Relaxed structures from a DFT study of RuCp2 adsorbed on GaN(0001), with OH on three in four of the top Ga atoms and H2O on the rest

They can include metastable forms and reference structures, such as a clean host or a free molecule. Learned potentials proposed many of the starting structures, and made any amorphous part.

A slab (C10Ga48H34N48O12Ru), relaxed in r2SCAN+rVV10 with the first 57 atoms held:
153
Lattice="11.0056 0 0 -5.5028 9.5311 0 0 0 33" pbc="T T F"
H 1.828 0.011 5
H -0.904 1.588 5.001
H 1.827 3.166 5.001
H 7.331 3.188 5
H 4.599 4.765 5.001
H 7.33 6.343 5
H 1.828 6.365 5.001
H -0.904 7.942 5.001
H 1.827 9.52 5.001
N 7.339 0.003 6.021
N 4.586 1.588 5.954
N 10.085 1.588 6.021
N 1.836 3.18 6.021
N 7.339 3.174 6.02
N -0.917 4.766 5.954
N 4.582 4.765 6.021
N -3.667 6.357 6.02
N 1.836 6.351 6.021
N -0.921 7.942 6.021
N 4.586 7.942 5.954
N -3.667 9.528 6.02
Ga 3.708 0.068 6.604
Ga 0.917 1.588 6.64
Ga 6.341 1.589 6.604
Ga 3.708 3.109 6.604
Ga -1.795 3.245 6.604
Ga 0.839 4.766 6.604
Ga 6.42 4.765 6.64
Ga -1.795 6.286 6.604
Ga 3.708 6.422 6.604
Ga 0.917 7.942 6.64
Ga 6.342 7.943 6.604
Ga 3.708 9.463 6.603
N 3.668 0 8.56
N 9.171 0 8.56
N 0.917 1.589 8.56
N 6.42 1.589 8.56
N -1.834 3.177 8.56
N 3.668 3.177 8.56
N 0.917 4.766 8.56
N 6.42 4.766 8.56
N -1.834 6.354 8.56
N 3.668 6.354 8.56
N -4.586 7.943 8.56
N 0.917 7.943 8.56
Ga 1.834 0 9.198
Ga 7.337 0 9.198
Ga -0.917 1.589 9.198
Ga 4.586 1.589 9.198
Ga 1.834 3.177 9.198
Ga 7.337 3.177 9.198
Ga -0.917 4.766 9.198
Ga 4.586 4.766 9.198
Ga -3.668 6.354 9.198
Ga 1.834 6.354 9.198
Ga -0.917 7.943 9.198
Ga 4.586 7.943 9.198
N -0.911 1.598 11.131
N 1.835 3.172 11.141
N 7.338 3.167 11.148
N -0.919 4.777 11.142
N 4.591 4.769 11.147
N 7.333 6.342 11.139
N 1.832 6.354 11.139
N -0.914 7.937 11.142
N 4.579 7.955 11.133
N -3.663 9.526 11.127
N 1.821 9.529 11.15
N 4.59 1.593 11.153
Ga 9.165 0.021 11.77
Ga 0.922 1.573 11.777
Ga 6.419 1.587 11.826
Ga -1.827 3.188 11.791
Ga 3.669 3.18 11.784
Ga 0.912 4.764 11.785
Ga 6.43 4.752 11.799
Ga -1.842 6.359 11.808
Ga 3.666 6.367 11.769
Ga 0.913 7.933 11.808
Ga 6.419 7.939 11.761
Ga -1.83 9.527 11.786
N 9.168 0.039 13.707
N 0.938 1.558 13.71
N -1.814 3.195 13.719
N 3.665 3.199 13.75
N 6.424 4.733 13.747
N 0.919 4.754 13.727
N 3.679 6.385 13.716
N 6.408 7.939 13.688
N -1.828 9.525 13.716
N 6.416 1.579 13.803
N -1.866 6.363 13.758
N 0.917 7.912 13.753
Ga 1.818 3.163 14.301
Ga 4.592 4.787 14.297
Ga 4.593 7.983 14.274
Ga -0.894 1.617 14.357
Ga 4.562 1.582 14.384
Ga 7.377 3.167 14.425
Ga -0.918 4.779 14.405
Ga 1.847 6.329 14.387
Ga 7.303 6.349 14.382
Ga -0.928 7.942 14.4
Ga -3.653 9.499 14.367
Ga 1.843 9.505 14.381
O -0.624 1.689 16.179
O 4.189 1.71 16.184
O 1.827 2.862 16.223
O 7.855 3.211 16.185
O -0.627 5.065 16.188
O 4.609 5.053 16.215
O 2.179 6.084 16.186
O 6.853 6.34 16.179
O -0.922 8.184 16.224
O 4.454 8.244 16.21
O -3.795 9.226 16.185
O 2.142 9.258 16.2
H 2.648 2.31 16.422
H 0.984 2.365 16.441
H 3.735 5.509 16.434
H 5.422 5.645 16.398
H 3.502 8.662 16.353
H -4.105 7.263 16.485
H 5.118 8.901 16.507
H 9.586 2.094 16.566
H 1.429 5.625 16.596
H 1.443 8.71 16.585
H -2.909 9.081 16.55
H 4.453 0.923 16.68
H -1.358 4.71 16.708
H -0.859 7.317 16.652
H 7.194 3.262 16.887
H 6.736 1.2 17.964
H -3.037 5.362 17.993
H 4.939 3.22 18.052
H -1.284 3.324 18.439
C 6.306 1.636 18.856
C 5.368 2.717 18.904
C -2.747 4.953 18.952
C -1.835 3.876 19.186
Ru 7.202 3.314 19.931
C 6.59 1.24 20.199
C 7.774 5.397 20.222
C 5.076 2.985 20.276
H 7.07 6.198 20.384
H 7.259 0.448 20.498
C -1.757 3.657 20.595
H 4.4 3.743 20.642
C 5.829 2.072 21.076
H -1.149 2.914 21.088
C -2.622 4.596 21.235
H 5.823 2.019 22.154
H 8.221 4.686 22.298

A slab (C10Ga48H34N48O12Ru), relaxed in r2SCAN+rVV10 with the first 57 atoms held:
153
Lattice="11.0056 0 0 -5.5028 9.5311 0 0 0 33" pbc="T T F"
H 1.828 0.011 5
H -0.904 1.588 5.001
H 1.827 3.166 5.001
H 7.331 3.188 5
H 4.599 4.765 5.001
H 7.33 6.343 5
H 1.828 6.365 5.001
H -0.904 7.942 5.001
H 1.827 9.52 5.001
N 7.339 0.003 6.021
N 4.586 1.588 5.954
N 10.085 1.588 6.021
N 1.836 3.18 6.021
N 7.339 3.174 6.02
N -0.917 4.766 5.954
N 4.582 4.765 6.021
N -3.667 6.357 6.02
N 1.836 6.351 6.021
N -0.921 7.942 6.021
N 4.586 7.942 5.954
N -3.667 9.528 6.02
Ga 3.708 0.068 6.604
Ga 0.917 1.588 6.64
Ga 6.341 1.589 6.604
Ga 3.708 3.109 6.604
Ga -1.795 3.245 6.604
Ga 0.839 4.766 6.604
Ga 6.42 4.765 6.64
Ga -1.795 6.286 6.604
Ga 3.708 6.422 6.604
Ga 0.917 7.942 6.64
Ga 6.342 7.943 6.604
Ga 3.708 9.463 6.603
N 3.668 0 8.56
N 9.171 0 8.56
N 0.917 1.589 8.56
N 6.42 1.589 8.56
N -1.834 3.177 8.56
N 3.668 3.177 8.56
N 0.917 4.766 8.56
N 6.42 4.766 8.56
N -1.834 6.354 8.56
N 3.668 6.354 8.56
N -4.586 7.943 8.56
N 0.917 7.943 8.56
Ga 1.834 0 9.198
Ga 7.337 0 9.198
Ga -0.917 1.589 9.198
Ga 4.586 1.589 9.198
Ga 1.834 3.177 9.198
Ga 7.337 3.177 9.198
Ga -0.917 4.766 9.198
Ga 4.586 4.766 9.198
Ga -3.668 6.354 9.198
Ga 1.834 6.354 9.198
Ga -0.917 7.943 9.198
Ga 4.586 7.943 9.198
N -0.911 1.601 11.132
N 1.835 3.173 11.143
N 7.336 3.163 11.146
N -0.917 4.774 11.139
N 4.587 4.769 11.142
N 7.336 6.341 11.133
N 1.829 6.356 11.138
N -0.914 7.941 11.144
N 4.584 7.956 11.135
N -3.664 9.525 11.132
N 7.326 0.001 11.15
N 4.59 1.59 11.158
Ga 9.167 0.022 11.773
Ga 0.919 1.575 11.779
Ga 6.419 1.585 11.833
Ga -1.831 3.189 11.791
Ga 3.67 3.178 11.785
Ga 0.912 4.765 11.784
Ga 6.427 4.753 11.785
Ga -1.839 6.356 11.799
Ga 3.665 6.369 11.763
Ga -4.58 7.933 11.767
Ga 0.915 7.938 11.809
Ga -1.834 9.527 11.797
N 9.177 0.042 13.708
N 0.933 1.566 13.711
N -1.827 3.199 13.724
N 6.418 4.735 13.721
N 0.918 4.758 13.73
N -1.857 6.356 13.739
N 3.676 6.388 13.707
N 6.422 7.923 13.699
N -1.841 9.524 13.736
N 6.414 1.575 13.816
N 3.667 3.198 13.75
N 0.92 7.921 13.753
Ga 1.82 3.167 14.3
Ga 4.594 4.791 14.284
Ga 4.596 7.982 14.266
Ga -0.898 1.623 14.364
Ga 4.557 1.578 14.402
Ga 7.363 3.173 14.411
Ga -0.918 4.78 14.398
Ga 1.846 6.338 14.381
Ga 7.318 6.341 14.378
Ga -0.929 7.937 14.395
Ga -3.67 9.507 14.38
Ga 1.854 9.5 14.402
O 4.176 1.748 16.195
O -0.63 1.79 16.176
O 1.84 2.895 16.222
O 7.721 3.375 16.208
O -0.698 5.062 16.199
O 4.584 5.095 16.199
O 2.182 6.108 16.184
O 6.963 6.27 16.196
O -0.935 8.056 16.217
O 4.645 8.23 16.189
O 2.201 9.315 16.206
O -3.975 9.373 16.198
H 2.673 2.343 16.413
H 1 2.4 16.447
H 3.701 5.553 16.406
H 5.39 5.674 16.394
H 3.811 8.736 16.424
H 5.491 8.756 16.392
H 7.412 5.482 16.544
H 9.58 2.159 16.588
H 1.448 5.635 16.603
H -0.886 7.15 16.564
H -3.389 8.702 16.577
H 1.551 8.731 16.62
H 4.341 0.963 16.737
H -1.311 4.519 16.709
H 7.059 3.042 16.826
H 6.574 1.206 17.793
H 4.926 3.355 18.013
H -1.817 8.586 18.279
H 2.041 1.169 18.588
C 6.319 1.737 18.7
C 5.46 2.879 18.82
C -2.04 9.088 19.209
C 2.607 0.69 19.372
Ru 4.636 1.23 19.98
C 6.807 1.414 20.004
H 7.481 0.607 20.245
C 5.421 3.254 20.198
C -1.513 8.747 20.492
H 4.863 4.078 20.613
H -0.836 7.933 20.702
C 2.607 1.049 20.755
C 6.249 2.348 20.929
H 2.054 1.862 21.199
C 3.461 0.137 21.448
H 6.425 2.368 21.994
H 3.667 0.14 22.507

A slab (C10Ga48H34N48O12Ru), relaxed in r2SCAN+rVV10 with the first 57 atoms held:
153
Lattice="11.0056 0 0 -5.5028 9.5311 0 0 0 33" pbc="T T F"
H 1.828 0.011 5
H -0.904 1.588 5.001
H 1.827 3.166 5.001
H 7.331 3.188 5
H 4.599 4.765 5.001
H 7.33 6.343 5
H 1.828 6.365 5.001
H -0.904 7.942 5.001
H 1.827 9.52 5.001
N 7.339 0.003 6.021
N 4.586 1.588 5.954
N 10.085 1.588 6.021
N 1.836 3.18 6.021
N 7.339 3.174 6.02
N -0.917 4.766 5.954
N 4.582 4.765 6.021
N -3.667 6.357 6.02
N 1.836 6.351 6.021
N -0.921 7.942 6.021
N 4.586 7.942 5.954
N -3.667 9.528 6.02
Ga 3.708 0.068 6.604
Ga 0.917 1.588 6.64
Ga 6.341 1.589 6.604
Ga 3.708 3.109 6.604
Ga -1.795 3.245 6.604
Ga 0.839 4.766 6.604
Ga 6.42 4.765 6.64
Ga -1.795 6.286 6.604
Ga 3.708 6.422 6.604
Ga 0.917 7.942 6.64
Ga 6.342 7.943 6.604
Ga 3.708 9.463 6.603
N 3.668 0 8.56
N 9.171 0 8.56
N 0.917 1.589 8.56
N 6.42 1.589 8.56
N -1.834 3.177 8.56
N 3.668 3.177 8.56
N 0.917 4.766 8.56
N 6.42 4.766 8.56
N -1.834 6.354 8.56
N 3.668 6.354 8.56
N -4.586 7.943 8.56
N 0.917 7.943 8.56
Ga 1.834 0 9.198
Ga 7.337 0 9.198
Ga -0.917 1.589 9.198
Ga 4.586 1.589 9.198
Ga 1.834 3.177 9.198
Ga 7.337 3.177 9.198
Ga -0.917 4.766 9.198
Ga 4.586 4.766 9.198
Ga -3.668 6.354 9.198
Ga 1.834 6.354 9.198
Ga -0.917 7.943 9.198
Ga 4.586 7.943 9.198
N -0.913 1.602 11.133
N 1.836 3.173 11.142
N 7.335 3.163 11.144
N -0.917 4.775 11.141
N 4.586 4.77 11.142
N 7.338 6.341 11.134
N 1.828 6.357 11.142
N -0.913 7.942 11.145
N 4.585 7.955 11.137
N -3.666 9.524 11.13
N 4.589 1.59 11.153
N 1.823 9.528 11.151
Ga 9.167 0.021 11.773
Ga 0.92 1.575 11.777
Ga 6.418 1.582 11.826
Ga -1.832 3.192 11.79
Ga 3.671 3.177 11.783
Ga 0.912 4.764 11.786
Ga 6.427 4.753 11.782
Ga -1.838 6.358 11.804
Ga 3.664 6.369 11.765
Ga -4.579 7.932 11.77
Ga 0.913 7.938 11.818
Ga -1.835 9.528 11.793
N 9.177 0.041 13.709
N 0.933 1.566 13.707
N -1.832 3.205 13.725
N 3.671 3.196 13.748
N 6.42 4.735 13.716
N 0.919 4.753 13.732
N -1.853 6.359 13.747
N 3.675 6.388 13.712
N 6.424 7.92 13.704
N -1.844 9.529 13.726
N 6.413 1.57 13.801
N 0.916 7.921 13.77
Ga 1.825 3.163 14.3
Ga 4.596 4.79 14.279
Ga 4.597 7.983 14.267
Ga -0.9 1.626 14.353
Ga 4.56 1.579 14.397
Ga 7.356 3.166 14.401
Ga -0.918 4.78 14.404
Ga 1.846 6.335 14.388
Ga 7.319 6.337 14.384
Ga -0.937 7.945 14.402
Ga -3.67 9.508 14.377
Ga 1.854 9.505 14.409
O 4.226 1.661 16.212
O -0.606 1.828 16.152
O 1.891 2.877 16.22
O 7.63 3.308 16.218
O 4.586 5.038 16.199
O -0.697 5.095 16.2
O 2.172 6.085 16.187
O 6.975 6.219 16.202
O -1.022 8.172 16.219
O 4.677 8.215 16.188
O -3.951 9.369 16.201
O 2.236 9.363 16.207
H 2.716 2.316 16.411
H 3.711 5.486 16.428
H 5.387 5.611 16.411
H 5.536 8.714 16.406
H 1.053 2.392 16.458
H 7.404 5.406 16.521
H 3.863 8.722 16.466
H 4.289 0.771 16.592
H 9.6 2.141 16.597
H 1.419 5.628 16.593
H -0.965 7.305 16.647
H -3.289 8.768 16.576
H 6.936 2.893 16.742
H -1.198 4.482 16.748
H 1.552 8.884 16.69
H 8.674 0.943 18.241
H 3.201 6.87 18.238
H 0.368 0.96 18.338
H 5.91 6.911 18.331
C 9.281 0.962 19.136
C 3.81 6.875 19.13
C -0.294 0.968 19.19
C 5.24 6.894 19.179
Ru 4.467 8.687 20.141
C 8.789 0.956 20.478
C 3.323 6.862 20.473
C 0.093 0.968 20.565
C 5.632 6.894 20.553
H 7.751 0.954 20.773
H 2.286 6.842 20.771
H 1.106 0.977 20.938
H 6.646 6.904 20.922
C 9.912 0.96 21.361
C 4.448 6.876 21.353
H 9.87 0.963 22.439
H 4.411 6.869 22.431

A slab (C10Ga48H34N48O12Ru), relaxed in r2SCAN+rVV10 with the first 57 atoms held:
153
Lattice="11.0056 0 0 -5.5028 9.5311 0 0 0 33" pbc="T T F"
H 1.828 0.011 5
H -0.904 1.588 5.001
H 1.827 3.166 5.001
H 7.331 3.188 5
H 4.599 4.765 5.001
H 7.33 6.343 5
H 1.828 6.365 5.001
H -0.904 7.942 5.001
H 1.827 9.52 5.001
N 7.339 0.003 6.021
N 4.586 1.588 5.954
N 10.085 1.588 6.021
N 1.836 3.18 6.021
N 7.339 3.174 6.02
N -0.917 4.766 5.954
N 4.582 4.765 6.021
N -3.667 6.357 6.02
N 1.836 6.351 6.021
N -0.921 7.942 6.021
N 4.586 7.942 5.954
N -3.667 9.528 6.02
Ga 3.708 0.068 6.604
Ga 0.917 1.588 6.64
Ga 6.341 1.589 6.604
Ga 3.708 3.109 6.604
Ga -1.795 3.245 6.604
Ga 0.839 4.766 6.604
Ga 6.42 4.765 6.64
Ga -1.795 6.286 6.604
Ga 3.708 6.422 6.604
Ga 0.917 7.942 6.64
Ga 6.342 7.943 6.604
Ga 3.708 9.463 6.603
N 3.668 0 8.56
N 9.171 0 8.56
N 0.917 1.589 8.56
N 6.42 1.589 8.56
N -1.834 3.177 8.56
N 3.668 3.177 8.56
N 0.917 4.766 8.56
N 6.42 4.766 8.56
N -1.834 6.354 8.56
N 3.668 6.354 8.56
N -4.586 7.943 8.56
N 0.917 7.943 8.56
Ga 1.834 0 9.198
Ga 7.337 0 9.198
Ga -0.917 1.589 9.198
Ga 4.586 1.589 9.198
Ga 1.834 3.177 9.198
Ga 7.337 3.177 9.198
Ga -0.917 4.766 9.198
Ga 4.586 4.766 9.198
Ga -3.668 6.354 9.198
Ga 1.834 6.354 9.198
Ga -0.917 7.943 9.198
Ga 4.586 7.943 9.198
N -0.913 1.602 11.134
N 1.836 3.173 11.143
N 7.337 3.164 11.144
N -0.917 4.774 11.143
N 4.585 4.771 11.139
N 7.34 6.343 11.133
N 1.827 6.356 11.142
N -0.914 7.941 11.146
N 4.585 7.955 11.136
N -3.666 9.526 11.131
N 1.825 9.527 11.15
N 4.589 1.59 11.152
Ga 9.168 0.022 11.774
Ga 0.918 1.576 11.779
Ga 6.418 1.581 11.822
Ga -1.832 3.19 11.796
Ga 3.672 3.178 11.782
Ga 0.912 4.764 11.789
Ga 6.426 4.755 11.777
Ga -1.837 6.356 11.806
Ga 3.663 6.369 11.764
Ga -4.578 7.932 11.768
Ga 0.913 7.938 11.817
Ga -1.835 9.528 11.793
N 9.18 0.041 13.711
N 0.929 1.567 13.71
N -1.832 3.201 13.734
N 3.675 3.197 13.746
N 6.416 4.74 13.706
N 0.919 4.754 13.737
N 3.674 6.388 13.709
N 6.425 7.921 13.7
N -1.844 9.529 13.727
N 6.414 1.567 13.794
N -1.852 6.356 13.751
N 0.915 7.922 13.769
Ga 1.829 3.162 14.296
Ga 4.597 4.792 14.281
Ga 4.599 7.98 14.265
Ga -0.903 1.625 14.37
Ga 4.564 1.578 14.393
Ga 7.347 3.168 14.389
Ga -0.918 4.777 14.414
Ga 1.847 6.336 14.389
Ga 7.318 6.338 14.382
Ga -0.936 7.944 14.402
Ga -3.67 9.509 14.374
Ga 1.857 9.505 14.403
O 4.25 1.679 16.211
O -0.558 1.79 16.165
O 1.918 2.867 16.208
O 7.559 3.336 16.203
O -0.702 5.061 16.215
O 4.586 5.068 16.198
O 2.177 6.11 16.191
O 6.971 6.217 16.198
O -1.016 8.163 16.22
O 4.685 8.217 16.189
O -3.94 9.349 16.199
O 2.244 9.357 16.202
H 2.758 2.324 16.402
H 3.711 5.526 16.419
H 5.395 5.642 16.397
H 3.869 8.738 16.439
H 5.551 8.717 16.386
H 1.093 2.361 16.451
H 7.373 5.381 16.494
H 4.319 0.797 16.61
H 1.43 5.654 16.606
H -0.969 7.295 16.648
H -3.278 8.742 16.562
H 9.688 2.025 16.713
H 6.847 2.926 16.71
H 1.572 8.846 16.67
H -1.215 4.446 16.753
H 7.905 1.322 18.062
H 0.634 1.083 18.277
H 0.537 3.788 18.332
H 7.833 3.973 18.625
C 7.926 1.772 19.045
C 0.587 1.702 19.161
C 0.531 3.132 19.19
C 7.883 3.171 19.345
Ru -1.268 2.333 20.131
C 7.974 1.062 20.284
H 2.508 9.52 20.397
C 0.578 1.236 20.51
C 0.49 3.545 20.557
H 0.614 0.204 20.822
C 7.903 3.321 20.765
H 0.449 4.563 20.911
C 7.96 2.017 21.345
H 7.876 4.255 21.303
C 0.518 2.373 21.373
H 7.985 1.794 22.401
H 0.499 2.35 22.451
